Relaxed structures: F-43m BeTe(110) on Ibam SiS2(010)

4 cells of BeTe(110) on 3 of SiS2(010), with [1-10] along [101]; the film is strained by +4.4% and −1.7% in the plane and −1.0% along its normal. The learned potential PET-MAD placed the film on the substrate, for up to three pairs of terminations. DFT then relaxed up to 6 Å on each side of the interface, with the rest of the substrate held and the rest of the film rigid, and the same atoms of each slab alone.

The interface (40 Be, 48 S, 24 Si and 40 Te atoms), relaxed in r2SCAN+rVV10:
152
Lattice="5.5245 5.5796 0 -11.0491 5.5796 0 0 0 51.2" pbc="T T F"
S -2.764 1.646 6.754
S -5.527 3.941 6.758
S -0.003 3.941 6.758
S -8.289 7.226 6.754
S -2.764 7.226 6.754
S -5.527 9.521 6.758
Si -4.146 2.792 7.908
Si -1.384 2.793 7.908
Si 1.379 2.792 7.908
Si -6.908 8.373 7.908
Si -4.146 8.371 7.908
Si -1.384 8.373 7.908
S -0.002 1.631 9.044
S -2.765 3.947 9.05
S 2.759 3.947 9.05
S -5.527 7.211 9.044
S -0.002 7.211 9.044
S -2.765 9.527 9.05
S -5.524 4.412 11.618
S 0 4.412 11.618
S -8.287 6.747 11.618
S -2.762 6.747 11.618
S 2.762 6.747 11.618
S -5.525 9.992 11.618
Si -9.668 5.58 12.746
Si -6.906 5.58 12.746
Si -4.143 5.58 12.746
Si -1.381 5.58 12.746
Si 1.381 5.58 12.746
Si 4.143 5.58 12.746
S 0 1.167 13.875
S -8.287 4.412 13.875
S -2.762 4.412 13.875
S 2.762 4.412 13.875
S -5.525 6.747 13.875
S 0 6.747 13.875
S -2.762 1.622 16.365
S -5.524 3.957 16.365
S 0 3.957 16.365
S -8.287 7.202 16.365
S -2.762 7.202 16.365
S -5.525 9.537 16.365
Si -4.143 2.79 17.493
Si -1.381 2.79 17.493
Si 1.381 2.79 17.493
Si -6.906 8.369 17.493
Si -4.143 8.369 17.493
Si -1.381 8.369 17.493
S 0 1.623 18.621
S -2.762 3.957 18.621
S 2.762 3.957 18.621
S -5.524 7.202 18.621
S 0 7.202 18.621
S -2.762 9.537 18.621
S -5.489 9.994 21.015
S -8.252 6.729 21.054
S 2.683 6.714 21.144
S -0.086 4.389 21.229
S -5.48 4.42 21.272
S -2.717 6.78 21.331
Si 4.144 5.53 22.154
Si -9.667 5.598 22.177
Si 1.383 5.485 22.314
Si -6.911 5.629 22.297
Si -4.15 5.635 22.417
Si -1.379 5.559 22.458
S -0.035 1.163 23.276
S 2.838 4.252 23.253
S -8.329 4.518 23.437
S -5.577 6.856 23.422
S -2.808 4.457 23.604
S 0.089 6.595 23.611
Te 0.991 3.123 26.476
Te -5.883 4.469 26.48
Te 3.741 5.927 26.521
Te -3.128 7.289 26.475
Be 0.441 0.902 27.09
Be 3.198 3.696 27.098
Be -3.667 5.055 27.055
Be -0.912 7.833 27.085
Be 0.039 4.091 28.523
Te -9.284 5.138 28.547
Be -6.862 5.484 28.497
Be 2.797 6.892 28.55
Te -6.523 7.924 28.544
Be -4.101 8.283 28.499
Te -2.378 3.743 28.57
Te 0.383 6.521 28.581
Te 1.057 3.059 30.531
Te -5.855 4.462 30.524
Be -3.426 4.81 30.545
Te 3.821 5.849 30.541
Be -10.324 6.196 30.543
Te -3.095 7.254 30.525
Be -0.667 7.597 30.548
Be -7.563 8.984 30.541
Te -2.393 3.756 32.508
Be 0.031 4.105 32.51
Te -9.299 5.151 32.508
Be -6.875 5.5 32.51
Te 0.369 6.546 32.508
Be 2.793 6.895 32.51
Te -6.536 7.941 32.508
Be -4.112 8.29 32.51
Te 1.06 3.059 34.485
Te -5.846 4.454 34.485
Be -3.422 4.803 34.486
Te 3.822 5.849 34.485
Be -10.327 6.198 34.486
Te -3.083 7.244 34.485
Be -0.659 7.593 34.486
Be -7.565 8.987 34.486
Te -2.393 3.756 36.462
Be 0.031 4.105 36.463
Te -9.299 5.151 36.462
Be -6.875 5.5 36.463
Te 0.369 6.546 36.462
Be 2.793 6.895 36.463
Te -6.536 7.941 36.462
Be -4.112 8.29 36.463
Te 1.06 3.059 38.438
Te -5.846 4.454 38.438
Be -3.422 4.803 38.44
Te 3.822 5.849 38.438
Be -10.327 6.198 38.44
Te -3.083 7.244 38.438
Be -0.659 7.593 38.44
Be -7.565 8.987 38.44
Te -2.398 3.761 40.409
Be 0.026 4.111 40.395
Te -9.304 5.155 40.409
Be -6.879 5.506 40.395
Te 0.364 6.55 40.409
Be 2.788 6.901 40.395
Te -6.542 7.945 40.409
Be -4.117 8.296 40.395
Te 1.069 3.05 42.367
Te -5.837 4.445 42.367
Be -3.417 4.799 42.427
Te 3.831 5.84 42.367
Be -10.322 6.194 42.427
Te -3.075 7.235 42.367
Be -0.654 7.589 42.427
Be -7.56 8.983 42.427
Be -3.022 1.605 43.823
Be -0.26 4.395 43.823
Be -7.165 5.79 43.823
Be -4.403 8.58 43.823
Te -2.456 3.812 44.455
Te -9.362 5.206 44.455
Te 0.306 6.601 44.455
Te -6.6 7.996 44.455

The strained slab of F-43m BeTe(110) alone (40 Be and 40 Te atoms), relaxed in r2SCAN+rVV10:
80
Lattice="5.5245 5.5796 0 -11.0491 5.5796 0 0 0 32" pbc="T T F"
Te 1.004 3.102 7.007
Te -5.902 4.498 7.006
Te 3.766 5.892 7.007
Te -3.14 7.288 7.006
Be 0.446 0.888 7.632
Be 3.208 3.678 7.632
Be -3.698 5.074 7.631
Be -0.935 7.863 7.631
Be 0.041 4.089 9.04
Be -6.865 5.484 9.04
Be 2.803 6.879 9.04
Be -4.103 8.274 9.04
Te -2.379 3.734 9.094
Te -9.284 5.128 9.095
Te 0.384 6.524 9.094
Te -6.522 7.918 9.095
Te 1.056 3.057 11.058
Te -5.85 4.452 11.057
Be -3.421 4.798 11.076
Te 3.818 5.847 11.057
Be -10.327 6.193 11.076
Te -3.087 7.242 11.057
Be -0.659 7.588 11.076
Be -7.564 8.982 11.076
Te -2.389 3.747 13.036
Be 0.035 4.096 13.037
Te -9.295 5.142 13.036
Be -6.871 5.491 13.037
Te 0.373 6.537 13.036
Be 2.797 6.886 13.037
Te -6.532 7.932 13.036
Be -4.109 8.281 13.037
Te 1.064 3.05 15.012
Te -5.842 4.445 15.012
Be -3.418 4.794 15.014
Te 3.826 5.84 15.012
Be -10.324 6.189 15.014
Te -3.08 7.235 15.012
Be -0.656 7.584 15.014
Be -7.561 8.979 15.014
Te -2.389 3.747 16.989
Be 0.035 4.096 16.991
Te -9.295 5.142 16.989
Be -6.871 5.491 16.991
Te 0.373 6.537 16.989
Be 2.797 6.886 16.991
Te -6.532 7.932 16.989
Be -4.109 8.281 16.991
Te 1.064 3.05 18.966
Te -5.842 4.445 18.966
Be -3.418 4.794 18.967
Te 3.826 5.84 18.966
Be -10.324 6.189 18.967
Te -3.08 7.235 18.966
Be -0.656 7.584 18.967
Be -7.561 8.979 18.967
Te -2.395 3.752 20.936
Be 0.03 4.102 20.922
Te -9.3 5.147 20.936
Be -6.876 5.497 20.922
Te 0.368 6.542 20.936
Be 2.792 6.892 20.922
Te -6.538 7.937 20.936
Be -4.114 8.287 20.922
Te 1.073 3.041 22.895
Te -5.833 4.436 22.895
Te 3.835 5.831 22.895
Te -3.071 7.226 22.895
Be -3.413 4.79 22.954
Be -10.319 6.185 22.954
Be -0.651 7.58 22.954
Be -7.556 8.975 22.954
Be -3.018 1.597 24.351
Be -0.256 4.386 24.351
Be -7.162 5.781 24.351
Be -4.399 8.571 24.351
Te -2.453 3.803 24.982
Te -9.358 5.198 24.982
Te 0.31 6.593 24.982
Te -6.596 7.987 24.982
